Relaxed surfaces of TeMgO4 (P21/c)

Miller indices refer to the conventional cell with roughly a = 6.1 Å, b = 4.7 Å, c = 5.6 Å, beta = 123.4°. A slab's termination, or an adsorbate's site, needn't be the most stable one. Unless it was free, the lattice is the bulk crystal's, which may come from another functional.

A (011) slab (8 Mg, 32 O and 8 Te atoms), relaxed in r2SCAN+rVV10:
48
Lattice="6.1577 0 0 -3.0671 6.5625 0 0 0 26.7981" pbc="T T F"
O 2.978 0.297 7.089
O -2.901 6.481 7.22
Mg 4.611 0.013 8.229
O 1.406 4.455 8.198
Te 1.635 0.034 8.296
O 4.807 2.106 8.287
O -1.429 4.557 8.279
O 1.454 2.037 8.597
Te 0.005 3.317 8.624
Mg 3.11 3.282 8.588
O -2.995 6.441 9.738
O -0.125 6.525 9.653
O -0.044 3.446 10.504
O 3.239 3.261 10.587
O 4.702 1.339 11.613
Te -3.062 6.558 11.645
O 1.689 5.346 11.727
Mg 0.014 6.559 11.675
O 1.411 1.207 11.762
Mg 1.557 3.267 11.857
Te 4.601 3.283 11.858
O -1.603 5.235 11.906
O -0.123 3.288 13.02
O 3.162 3.131 13.136
O 6.086 0.13 13.662
O 0.147 6.535 13.778
O 1.627 4.588 14.892
Te 1.58 6.54 14.94
Mg -1.533 6.555 14.941
O 1.68 2.054 15.036
Mg 0.009 3.264 15.124
O -1.665 4.477 15.072
O 4.546 1.922 15.185
Te 3.086 3.265 15.153
O 6.009 0 16.211
O 0.067 6.377 16.294
O 0.148 3.297 17.145
O 3.019 3.382 17.061
O 1.637 1.223 18.201
Te 0.019 6.506 18.174
Mg 3.071 6.541 18.21
O 4.441 1.154 18.511
Te 1.456 3.226 18.502
O 1.453 5.265 18.519
Mg 4.637 3.247 18.569
O -1.383 5.368 18.6
O 2.925 3.342 19.578
O 0.112 2.963 19.709

A (001) slab (6 Mg, 24 O and 6 Te atoms), relaxed in r2SCAN+rVV10:
36
Lattice="4.6551 0 0 0 6.1577 0 0 0 27.6192" pbc="T T F"
O 0.552 4.808 6.98
O 0.937 1.438 7.127
Te 0.104 0.08 8.032
Mg 0.133 3.09 8.002
O 3.633 1.397 8.749
O 3.608 4.709 8.85
O 1.494 3.235 9.475
O 1.276 6.083 9.555
Mg 2.341 1.549 10.338
Te 2.382 4.625 10.34
O 3.393 3.154 11.169
O 3.199 6.046 11.209
O 0.872 1.684 11.783
O 1.076 4.545 11.825
Mg 0.035 0.011 12.651
Te 0.038 3.091 12.653
O 3.663 1.633 13.489
O 3.846 4.494 13.514
O 1.519 0.153 14.105
O 1.335 3.015 14.13
Te 2.366 1.557 14.966
Mg 2.363 4.637 14.968
O 3.403 0.102 15.794
O 3.199 2.963 15.836
O 1.066 1.494 16.45
O 0.872 4.759 16.41
Te 0.054 0.023 17.28
Mg 0.014 3.099 17.281
O 3.822 1.412 18.144
O 3.604 4.722 18.064
O 1.28 6.097 18.77
O 1.305 3.251 18.871
Mg 2.46 1.558 19.617
Te 2.432 4.568 19.587
O 3.265 3.209 20.492
O 2.879 5.997 20.64

A (22-1) slab (24 Mg, 96 O and 24 Te atoms), relaxed in r2SCAN+rVV10 with the first 60 atoms held:
144
Lattice="9.2513 0 0 -0.0313 15.4386 0 0 0 25.4602" pbc="T T F"
O 5.449 3.003 10.719
O 0.855 3.287 10.698
O 5.434 10.722 10.719
O 0.84 11.006 10.698
Mg 4.61 4.912 10.873
Te 9.236 4.912 10.873
Mg 4.594 12.631 10.873
Te 9.22 12.631 10.873
O 8.365 6.537 11.049
O 3.771 6.821 11.028
O 8.349 14.256 11.049
O 3.755 14.541 11.028
O 1.438 0.437 11.461
O 1.422 8.156 11.461
O 6.095 0.494 11.74
O 6.079 8.213 11.74
Mg 2.301 2.28 11.802
Te 6.927 2.28 11.802
Mg 2.285 10 11.802
Te 6.911 10 11.802
O 7.758 4.067 11.863
O 7.743 11.786 11.863
O 3.164 4.124 12.143
O 3.149 11.844 12.143
O 0.816 5.459 12.576
O 5.473 5.743 12.554
O 0.8 13.178 12.576
O 5.458 13.462 12.554
Te 4.602 7.368 12.73
Mg 9.228 7.368 12.73
Te 4.586 15.087 12.73
Mg 9.212 15.087 12.73
O 3.747 1.274 12.906
O 8.404 1.558 12.885
O 3.731 8.993 12.906
O 8.388 9.278 12.885
O 6.056 2.893 13.317
O 6.04 10.612 13.317
O 1.462 2.95 13.597
O 1.446 10.669 13.597
Te 2.293 4.736 13.658
Mg 6.919 4.736 13.658
O 3.125 6.523 13.72
Te 2.278 12.456 13.658
Mg 6.903 12.456 13.658
O 3.109 14.242 13.72
O 7.782 6.58 14
O 7.767 14.3 14
O 5.449 0.195 14.432
O 0.855 0.48 14.411
O 5.434 7.915 14.432
O 0.84 8.199 14.411
Mg 4.61 2.105 14.587
Te 9.236 2.105 14.587
Mg 4.594 9.824 14.587
Te 9.22 9.824 14.587
O 3.771 4.014 14.741
O 3.755 11.734 14.741
O 8.365 3.73 14.763
O 8.349 11.449 14.763
O 5.289 6.019 6.773
O 0.956 12.206 6.964
Te 0.065 0.272 7.246
O 8.626 1.955 7.232
O 2.356 3.223 7.232
O 3.292 2.281 7.329
O 3.924 9.576 7.32
Mg 4.515 7.659 7.43
O 1.189 11.152 7.745
O 5.926 3.344 7.82
Te 6.614 5.144 7.757
O 6.226 10.933 8.06
Te 6.909 12.722 8.094
O 7.946 14.786 8.165
Mg 2.433 12.706 8.302
Mg 2.429 4.959 8.373
O 3.068 6.824 8.387
O 2.979 14.631 8.36
O 5.464 0.844 8.751
O 0.868 8.324 8.806
O 0.931 0.791 8.885
O 5.615 8.442 8.907
Te 4.682 10.086 8.929
Te 4.656 2.445 8.99
Mg 9.05 2.557 9.13
O 8.544 4.479 9.147
O 3.864 11.778 9.129
Mg 0.02 10.007 9.188
O 8.386 12.047 9.158
O 3.785 4.065 9.306
O 6.068 5.754 9.436
O 6.017 13.472 9.517
O 1.484 5.767 9.938
Te 2.2 7.612 9.876
O 1.391 13.491 9.863
Te 2.302 15.297 9.943
Mg 6.866 15.291 9.889
O 3.184 1.604 10.025
O 3.207 9.319 10.012
Mg 6.892 7.457 10.085
O 7.763 1.653 10.276
O 7.795 9.342 10.309
O 1.457 5.364 15.185
O 1.394 13.113 15.151
O 6.036 5.413 15.435
O 5.982 13.137 15.448
Mg 2.296 14.998 15.376
O 7.736 1.25 15.522
Te 6.887 7.158 15.517
Mg 2.322 7.165 15.572
O 7.798 8.964 15.597
Te 6.988 14.844 15.584
O 3.172 8.983 15.943
O 3.152 1.263 16.024
O 5.435 2.952 16.155
O 0.676 2.538 16.314
Mg 0.17 4.46 16.33
O 0.803 10.408 16.303
O 5.325 10.678 16.331
Mg 9.169 12.448 16.273
Te 4.564 4.572 16.47
Te 4.506 12.369 16.532
O 8.289 6.226 16.575
O 3.574 14.014 16.553
O 3.756 6.173 16.709
O 8.321 14.131 16.654
O 6.152 0.192 17.073
Mg 6.791 2.058 17.087
O 6.21 7.825 17.101
Mg 6.755 9.75 17.158
O 1.242 7.67 17.295
Te 2.279 9.734 17.366
O 2.963 11.522 17.4
O 3.294 3.673 17.64
Te 2.606 1.873 17.704
O 8 11.304 17.715
Mg 4.673 14.797 18.03
O 5.928 4.736 18.131
O 5.264 12.879 18.14
O 6.864 3.794 18.228
O 0.594 5.062 18.228
Te 9.155 6.745 18.214
O 8.233 10.25 18.497
O 3.931 0.998 18.687

A (10-1) slab (6 Mg, 24 O and 6 Te atoms), relaxed in r2SCAN+rVV10:
36
Lattice="4.6551 0 0 0 5.5631 0 0 0 28.8834" pbc="T T F"
O 3.29 4.448 7.185
O 3.988 1.524 7.279
Mg 2.498 2.849 8.041
Te 4.478 5.519 8.08
O 0.874 4.065 8.639
O 1.356 1.15 8.87
O 3.673 5.46 9.828
O 3.181 2.566 9.926
Te 2.283 1.074 10.59
Mg 0.025 3.838 10.609
O 1.478 5.118 11.282
O 0.992 2.247 11.472
O 3.298 0.979 12.293
O 3.805 3.656 12.478
Te 4.616 2.14 13.164
Mg 2.305 4.927 13.159
O 0.798 0.633 13.84
O 1.286 3.316 14.028
O 3.613 2.039 14.855
O 3.126 4.723 15.044
Mg 4.633 0.428 15.724
Te 2.288 3.215 15.719
O 1.478 1.7 16.406
O 0.97 4.376 16.59
O 3.32 3.109 17.412
O 3.806 0.238 17.601
Mg 2.352 1.517 18.274
Te 4.611 4.281 18.294
O 0.853 2.79 18.958
O 1.345 5.459 19.056
O 3.683 4.205 20.013
O 3.202 1.291 20.245
Mg 0.17 2.506 20.842
Te 2.15 5.4 20.804
O 1.661 3.832 21.604
O 0.963 0.907 21.699

A (010) slab (6 Mg, 24 O and 6 Te atoms), relaxed in r2SCAN+rVV10:
36
Lattice="5.5501 0 0 -2.1472 5.1321 0 0 0 28.0143" pbc="T T F"
O 1.488 0.796 7.126
O 3.132 3.682 7.163
Te 0.163 0.039 8.137
Mg 1.804 2.507 8.191
O -0.092 1.718 8.923
O 1.854 4.423 9.126
O -0.906 4.368 9.515
O 2.778 1.66 9.736
Mg 4.466 2.549 10.537
Te 0.676 5.096 10.498
O 0.598 3.438 11.329
O 4.322 0.72 11.522
O 1.545 0.7 11.83
O 3.37 3.447 12.016
Mg 1.721 2.531 12.833
Te -2.117 5.101 12.845
O 0.069 1.625 13.674
O 1.909 4.351 13.852
O -0.867 4.351 14.163
O 2.844 1.625 14.34
Mg -1.054 2.531 15.181
Te 0.658 5.101 15.169
O 0.595 3.447 15.998
O 4.32 0.7 16.184
O 1.547 0.72 16.493
O 3.374 3.438 16.686
Mg 1.691 2.549 17.477
Te -2.099 5.096 17.516
O 0.003 1.66 18.278
O 1.869 4.368 18.499
O -0.921 4.423 18.888
O 2.683 1.718 19.092
Mg -0.971 2.507 19.823
Te 2.938 0.039 19.878
O 4.263 0.796 20.888
O 0.357 3.682 20.852

A (41-1) slab (16 Mg, 64 O and 16 Te atoms), relaxed in r2SCAN+rVV10 with the first 36 atoms held:
96
Lattice="7.2439 0 0 0.0855 13.1248 0 0 0 25.2024" pbc="T T F"
O 1.182 3.414 10.693
O 1.895 12.993 10.829
O 1.862 6.587 11.069
O 6.749 11.919 11.344
O 6.753 1.319 11.445
Te 2.991 3.283 11.458
Te 6.613 3.283 11.458
O 6.474 5.247 11.472
Mg 3.034 9.845 11.458
Mg 6.656 9.845 11.458
O 6.563 7.771 11.572
O 4.206 13.103 11.847
O 4.174 6.697 12.088
O 4.801 3.151 12.223
O 4.854 9.87 12.464
O 2.411 2.077 12.739
O 2.501 4.601 12.839
Mg 2.318 0.003 12.853
Mg 5.94 0.003 12.853
Te 2.361 6.565 12.853
Te 5.983 6.565 12.853
O 2.222 8.529 12.866
O 2.311 11.054 12.967
O 7.112 3.261 13.242
O 7.165 9.979 13.482
O 0.549 6.434 13.618
O 0.516 0.027 13.858
O 5.403 5.359 14.133
Mg 1.688 3.286 14.247
Mg 5.31 3.286 14.247
O 5.492 7.884 14.234
Te 1.731 9.848 14.247
Te 5.353 9.848 14.247
O 5.213 11.812 14.261
O 5.217 1.212 14.362
O 2.86 6.544 14.636
Te 2.107 5.144 7.064
O 4.264 1.769 7.217
O 1.683 3.237 7.227
O 3.996 4.618 7.273
O 4.891 8.584 7.279
Te 4.937 6.637 7.367
O 4.937 11.149 7.36
Mg 4.912 13.072 7.42
Mg 2.35 1.468 7.601
O 3.088 6.777 7.918
O 2.447 10.066 7.868
O 0.567 8.084 8.344
O 3.108 12.948 8.359
O 0.912 5.292 8.525
Mg 4.416 3.19 8.612
Te 4.34 9.89 8.567
O 0.519 11.76 8.603
O 0.593 1.243 8.758
Mg 0.545 3.315 8.791
Te 0.795 9.835 8.817
O 5.474 6.399 9.115
O 5.44 0.164 9.315
O 6.132 9.835 9.435
O 6.072 3.299 9.668
Mg 0.122 6.666 9.928
O 3.759 8.675 9.874
O 3.4 1.931 10.004
Te 0.108 13.093 10.029
O 3.538 4.451 10.119
Mg 3.642 6.611 10.063
O 3.857 11.15 10.069
Te 3.711 13.067 10.101
O 1.233 9.804 10.583
O 2.829 0.194 14.9
O 3.525 9.676 14.983
O 3.484 3.347 15.066
O 1.193 8.556 15.498
Mg 0.989 6.499 15.586
O 1.352 11.15 15.648
Te 0.975 0.008 15.663
Te 4.66 0.042 15.698
O 0.927 2.003 15.713
Mg 4.868 6.397 15.761
O 1.033 4.526 15.863
O 5.881 9.892 15.991
O 5.854 3.405 16.235
O 6.548 13.067 16.406
O 6.6 6.913 16.636
Te 3.964 3.355 16.827
Mg 7.057 8.756 16.882
O 4.256 11.932 16.944
O 4.247 1.468 17.07
Te 0.479 3.269 17.1
O 4.101 5.157 17.189
Mg 2.539 11.2 17.342
O 1.687 12.993 17.385
O 2.384 3.162 17.852
O 1.079 9.745 18.2
O 3.237 9.538 18.48
O 2.088 8.955 18.674

A (32-1) slab (14 Mg, 56 O and 14 Te atoms), relaxed in r2SCAN+rVV10 with the first 32 atoms held:
84
Lattice="7.2539 0 0 0.2984 12.0331 0 0 0 24.8562" pbc="T T F"
O 1.339 0.012 10.748
O 2.845 7.155 10.684
O 5.957 1.459 10.83
Te 3.594 5.352 10.958
Mg 7.221 5.352 10.958
O 1.231 9.245 11.085
O 4.344 3.549 11.232
O 5.85 10.692 11.167
O 1.849 4.725 11.62
Te 2.922 8.829 11.717
Mg 6.549 8.829 11.717
O 3.696 0.9 11.814
O 1.202 2.076 12.203
O 7.248 6.966 12.267
O 4.613 8.413 12.349
Te 1.951 0.273 12.477
Mg 5.578 0.273 12.477
O 6.842 4.166 12.604
O 4.207 5.613 12.686
O 2.999 10.503 12.751
O 0.505 11.679 13.139
Te 1.279 3.75 13.236
Mg 4.906 3.75 13.236
O 2.352 7.854 13.333
O 7.111 9.03 13.722
O 5.605 1.887 13.786
O 2.97 3.334 13.868
Te 0.607 7.227 13.996
Mg 4.234 7.227 13.996
O 5.498 11.12 14.123
O 2.564 0.534 14.205
O 1.356 5.424 14.27
O 1.358 4.086 7.104
Te 0.422 11.929 7.218
O 5.995 5.585 7.435
Mg 3.244 9.368 7.41
O 2.122 11.293 7.496
O 4.954 10.181 7.642
Te 6.873 3.706 7.68
O 4.177 7.523 8.005
O 0.297 1.538 8.068
O 1.646 8.733 8.104
Mg 2.832 3.531 8.22
O 4.707 2.805 8.545
Te 5.823 6.977 8.709
Mg 2.12 7.02 8.761
O 7.081 11.106 8.849
O 4.186 0.194 9.155
O 2.978 5.193 9.213
O 0.285 6.563 9.339
Mg 1.574 10.295 9.448
Te 5.261 10.523 9.429
O 7.246 3.775 9.509
O 2.496 2.285 9.692
O 6.023 8.664 9.676
O 3.521 9.781 10.034
Te 4.265 1.872 10.137
Mg 0.582 1.87 10.183
O 5.318 5.984 10.28
O 6.072 6.678 14.68
O 0.704 2.755 14.795
Mg 3.607 10.785 14.791
Te 7.176 10.75 14.824
O 4.167 8.797 15.13
O 5.607 4.115 15.267
O 1.651 10.289 15.372
Mg 2.77 2.14 15.485
Te 6.193 2.099 15.537
O 7.001 0.353 15.829
O 1.213 7.36 15.755
O 3.807 5.956 15.959
O 4.567 1.833 16.335
Mg 1.784 5.404 16.319
Te 5.623 5.743 16.287
O 6.653 9.64 16.409
Mg 1.406 8.985 16.812
O 4.266 10.865 16.823
O 2.118 3.525 16.864
Te 4.641 9.076 16.875
O 7.137 5.364 17.203
O 1.266 2.442 17.339
O 7.133 2.659 17.258
O 5.61 7.457 17.356
O 3.086 8.55 17.748

A (40-1) slab (16 Mg, 64 O and 16 Te atoms), relaxed in r2SCAN+rVV10:
96
Lattice="4.6551 0 0 0 19.4855 0 0 0 25.9573" pbc="T T F"
O 1.644 12.217 7.32
O 4.34 1.877 7.6
Te 2.395 5.73 7.669
O 3.341 10.164 7.748
Mg 2.35 14.098 7.687
O 3.518 0.649 7.77
O 0.897 4.725 7.862
O 0.661 14.837 8.057
Te 0.01 8.754 8.171
O 3.66 2.885 8.366
O 1.693 7.396 8.438
O 3.701 12.933 8.55
Mg 0.083 18.706 8.46
Te 2.403 11.443 8.799
O 1.566 17.452 8.762
Mg 2.321 1.651 9.117
O 1.012 10.077 9.178
O 3.179 15.455 9.245
O 3.217 5.505 9.306
Mg 0.077 4.225 9.648
O 0.893 0.455 9.73
Te 0.014 14.186 9.666
O 3.993 8.276 9.815
O 1.414 12.85 9.961
O 3.695 18.243 10.095
Te 2.313 16.843 10.337
O 1.546 3.032 10.377
Mg 2.387 7.018 10.42
O 3.151 11.029 10.449
O 0.911 15.549 10.753
O 3.358 1.363 10.908
O 0.885 5.692 11.017
Mg 0.065 9.731 11.078
O 3.891 13.741 11.283
Te 0.033 19.477 11.31
O 3.721 4.01 11.571
O 1.346 18.084 11.592
O 1.564 8.411 11.695
Mg 2.354 12.438 11.748
Te 2.369 2.664 11.999
O 3.124 16.4 11.958
O 3.386 6.744 12.227
O 0.856 11.124 12.34
O 1.024 1.275 12.408
Te 0.049 5.345 12.628
Mg 0.003 15.162 12.59
O 3.706 9.431 12.872
O 3.855 19.044 12.897
O 1.379 3.954 13.085
O 1.527 13.827 13.061
Te 2.377 8.041 13.329
Mg 2.331 17.709 13.368
O 3.352 12.111 13.549
O 3.183 2.262 13.617
O 1.059 6.642 13.73
Te 0.041 10.721 13.959
O 0.796 16.47 14
Mg 0.026 0.947 14.21
O 3.892 4.974 14.263
O 1.393 9.375 14.386
O 3.674 14.787 14.366
Te 2.36 13.394 14.647
O 1.563 19.13 14.674
Mg 2.393 3.655 14.88
O 3.213 7.694 14.94
O 1.03 12.022 15.049
O 3.239 17.321 15.204
O 0.823 2.356 15.509
Mg 0.059 6.368 15.538
O 3.874 10.353 15.581
Te 4.64 16.028 15.62
O 1.368 14.628 15.863
O 3.741 0.535 15.996
O 1.666 5.109 16.142
O 3.221 12.931 16.227
Mg 2.404 9.16 16.309
Te 2.342 18.685 16.291
O 0.889 7.881 16.651
O 0.851 17.416 16.713
O 3.34 3.308 16.779
Mg 4.649 11.734 16.84
Te 0.076 1.943 17.159
O 3.894 15.419 17.196
O 1.374 0.453 17.408
O 4.021 5.989 17.52
Mg 2.411 14.165 17.497
O 1.333 10.5 17.591
Te 2.337 4.631 17.786
O 2.989 18.034 17.9
O 3.225 8.661 18.096
O 1.013 3.221 18.209
O 1.191 12.736 18.187
Te 0.067 7.655 18.288
Mg 0.022 18.773 18.271
O 2.012 11.509 18.358
O 3.971 1.168 18.637

A (23-1) slab (16 Mg, 64 O and 16 Te atoms), relaxed in r2SCAN+rVV10:
96
Lattice="9.2513 0 0 4.6022 10.3433 0 0 0 26.7819" pbc="T T F"
O 3.676 7.807 7.275
O 5.107 1.187 8.067
O 3.475 4.068 8.187
O 10.69 6.334 8.215
O 0.607 0.881 8.336
Mg 5.248 7.415 8.333
O 6.011 5.709 8.455
O 8.336 4.397 8.63
Te 11.66 7.833 8.615
Te 4.534 2.749 8.78
Mg 9.22 2.723 8.819
O 12.057 9.712 8.947
O 10.044 8.457 9.671
O 5.401 8.762 9.732
Te 9.129 0.057 9.815
O 5.982 3.316 9.773
Te 7.126 5.131 9.794
Mg 11.412 5.204 9.824
O 3.391 6.934 9.916
Mg 4.834 0 10.003
O 10.692 3.299 9.971
O 3.653 1.733 10.109
O 7.779 6.921 10.074
O 8.24 1.657 10.182
O 1.377 0.671 11.087
O 5.538 5.686 11.073
O 10.116 5.987 11.176
Te 9.177 7.593 11.236
O 7.811 4.29 11.317
O 8.332 9.248 11.342
O 6.031 0.614 11.406
Te 2.226 2.388 11.389
O 3.236 4.122 11.417
Mg 4.661 7.639 11.373
Mg 6.961 2.462 11.463
O 12.989 9.5 11.489
O 10.664 8.263 12.406
O 10.113 2.971 12.607
O 5.513 3.212 12.616
Te 4.665 4.86 12.583
O 3.192 1.526 12.708
Mg 9.229 4.865 12.696
O 6.054 8.196 12.716
Mg 6.916 10.026 12.707
Te 11.551 9.997 12.703
O 3.737 6.451 12.771
O 8.371 6.775 12.834
O 7.779 1.411 13.02
O 6.09 5.529 13.762
O 5.498 0.165 13.948
O 0.88 0.489 14.011
Mg 4.64 2.075 14.086
O 10.677 5.414 14.073
Te 6.92 7.286 14.079
Mg 11.555 7.257 14.075
O 12.417 9.086 14.065
Te 9.204 2.08 14.199
O 8.356 3.727 14.166
O 3.756 3.969 14.175
O 7.807 9.019 14.376
Mg 6.908 4.477 15.319
O 5.483 7.783 15.293
O 1.382 2.817 15.365
Te 2.392 4.551 15.393
O 7.838 6.325 15.376
O 10.139 8.035 15.44
Mg 4.559 9.644 15.409
O 6.058 2.65 15.465
Te 9.294 9.69 15.546
O 3.753 0.952 15.606
O 8.331 1.254 15.709
O 3.241 6.268 15.695
O 5.629 5.283 16.599
O 6.09 0.019 16.708
O 10.216 5.207 16.673
O 3.178 3.64 16.811
Mg 9.035 6.94 16.779
O 1.227 0.005 16.866
Mg 2.457 1.736 16.958
Te 6.744 1.808 16.988
O 7.887 3.624 17.009
Te 4.74 6.882 16.967
O 3.819 8.52 17.05
O 8.427 8.826 17.11
O 6.414 7.571 17.835
Mg 4.649 4.217 17.962
Te 9.335 4.19 18.001
O 5.534 2.542 18.152
Te 6.811 9.45 18.167
O 7.858 1.231 18.327
O 4.011 6.059 18.445
Mg 13.223 9.868 18.449
O 3.179 0.606 18.567
O 10.395 2.871 18.595
O 8.762 5.753 18.715
O 5.544 9.476 19.507

A (31-1) slab (24 Mg, 96 O and 24 Te atoms), relaxed in r2SCAN+rVV10:
144
Lattice="7.2439 0 0 1.4319 19.8808 0 0 0 25.3684" pbc="T T F"
O 4.146 5.98 6.829
Mg 3.501 4.182 7.017
O 4.37 2.555 7.281
O 6.502 7.035 7.329
O 3.721 17.078 7.359
O 1.784 3.554 7.511
O 7.678 11.873 7.63
O 2.001 15 7.685
Mg 2.594 1.819 7.801
Te 1.158 6.974 8.037
Te 5.634 16.835 8.04
O 7.19 10.621 8.106
O 6.934 13.036 8.06
Te 4.821 6.998 8.202
O 4.73 8.878 8.224
O 4.502 19.874 8.237
Te 2.154 16.702 8.345
O 1.863 18.635 8.35
Mg 5.667 2.077 8.51
O 4.658 11.412 8.744
O 0.491 1.381 8.783
O 7.52 16.628 8.891
O 3.008 6.928 8.974
Mg 5.118 13.283 8.958
Mg 1.403 13.587 9.008
O 5.146 15.32 8.975
Mg 0.826 3.733 9.111
O 2.391 10.094 9.075
O 5.468 0.214 9.235
O 0.71 5.656 9.24
O 7.771 8.153 9.445
O 5.261 17.81 9.673
Te 4.22 10.004 9.781
O 6.212 3.347 9.939
O 5.378 6.475 9.872
Te 7.917 10.06 9.902
O 3.208 13.409 9.939
Te 1.508 19.792 9.897
Te 5.097 19.789 9.959
O 3.438 1.864 10.128
O 2.641 16.491 10.088
O 7.961 11.964 10.267
O 6.066 9.863 10.57
O 3.565 4.472 10.668
O 7.833 14.439 10.66
O 3.271 19.56 10.691
Mg 3.586 6.508 10.89
Mg 7.211 6.552 10.905
Mg 4.473 16.383 10.927
Mg 7.98 16.47 10.933
O 1.232 3.305 11.028
O 3.795 8.63 10.977
O 5.508 13.196 10.971
O 8.127 18.491 11.065
O 6.814 1.099 11.437
O 3.67 11.089 11.386
O 1.135 9.6 11.637
Te 3.068 3.063 11.694
Te 6.671 3.051 11.736
Te 3.679 12.997 11.692
O 5.593 19.524 11.717
Te 7.309 13.04 11.755
O 1.8 6.43 11.869
O 6.216 16.367 11.919
O 6.458 4.982 12.058
O 3.667 14.917 12.087
O 4.866 2.747 12.433
O 6.472 7.478 12.55
O 1.875 12.883 12.485
Mg 2.97 9.539 12.639
Mg 6.582 9.567 12.618
O 3.667 17.404 12.553
Mg 7.436 19.506 12.729
O 2.502 1.685 12.819
O 6.739 11.64 12.815
Mg 3.825 19.477 12.751
O 4.108 6.417 12.936
O 1.287 16.162 12.883
O 2.517 4.182 13.311
O 6.74 14.128 13.281
O 4.19 12.678 13.449
O 7.174 2.733 13.499
Te 2.304 6.113 13.633
Te 3.097 16.005 13.613
Te 5.907 6.101 13.674
O 4.813 9.52 13.651
Te 6.727 16.048 13.677
O 2.028 19.444 13.731
O 2.16 8.065 13.931
O 6.736 17.956 13.982
O 0.499 5.859 14.34
O 2.279 10.553 14.304
O 5.18 0.533 14.391
Mg 2.427 12.575 14.435
Mg 5.933 12.662 14.441
O 4.898 15.848 14.398
Mg 1.763 2.612 14.464
Mg 5.389 2.656 14.478
O 5.41 4.692 14.7
O 7.135 9.485 14.678
O 2.574 14.606 14.709
O 4.341 19.181 14.799
O 2.445 17.081 15.102
O 5.537 7.299 15.24
O 7.766 12.553 15.28
O 2.762 5.816 15.429
Te 5.31 9.256 15.41
O 7.198 15.635 15.429
O 3.597 2.689 15.496
Te 1.654 9.253 15.471
Te 2.49 18.985 15.466
Te 6.187 19.041 15.588
O 5.146 11.235 15.696
O 1.203 1.011 15.924
O 1.021 3.507 16.129
O 3.506 8.949 16.133
Mg 0.905 5.431 16.258
O 8.015 18.951 16.293
O 5.966 2.235 16.394
O 5.26 13.724 16.393
Mg 1.76 15.457 16.361
Mg 5.288 15.761 16.41
O 2.886 12.416 16.478
O 1.24 7.782 16.585
O 5.748 17.632 16.625
Mg 3.308 7.086 16.858
O 1.299 10.41 17.018
Te 1.009 12.342 17.023
O 4.244 0.285 17.144
O 5.905 9.17 17.131
Te 4.154 2.166 17.166
Te 0.572 2.189 17.332
Te 4.772 12.209 17.329
O 3.473 16.008 17.308
O 3.217 18.423 17.262
Mg 6.381 7.345 17.568
O 1.162 14.045 17.683
O 2.729 17.171 17.738
O 7.191 5.61 17.857
O 2.473 2.129 18.04
O 6.685 11.967 18.009
O 4.604 6.609 18.087
Mg 5.474 4.982 18.352
O 4.829 3.183 18.539
